Relaxed crystal structures

Rh2TiGe (I4/mmm), relaxed in r2SCAN:
{"group": "I4/mmm", "cell": {"a": 3.959, "c": 7.185}, "sites": [["Rh", "4d", 0, 0.5, 0.25], ["Ti", "2a", 0, 0, 0], ["Ge", "2b", 0, 0, 0.5]]}

LiTiPt2 (I4/mmm), relaxed in r2SCAN:
{"group": "I4/mmm", "cell": {"a": 4.038, "c": 6.954}, "sites": [["Li", "2a", 0, 0, 0], ["Ti", "2b", 0, 0, 0.5], ["Pt", "4d", 0, 0.5, 0.25]]}

Rh2TiSi (I4/mmm), relaxed in r2SCAN:
{"group": "I4/mmm", "cell": {"a": 3.933, "c": 7.028}, "sites": [["Rh", "4d", 0, 0.5, 0.25], ["Ti", "2a", 0, 0, 0], ["Si", "2b", 0, 0, 0.5]]}

Ir2TiAl (I4/mmm), relaxed in r2SCAN:
{"group": "I4/mmm", "cell": {"a": 4.109, "c": 6.745}, "sites": [["Ir", "4d", 0, 0.5, 0.25], ["Ti", "2a", 0, 0, 0], ["Al", "2b", 0, 0, 0.5]]}
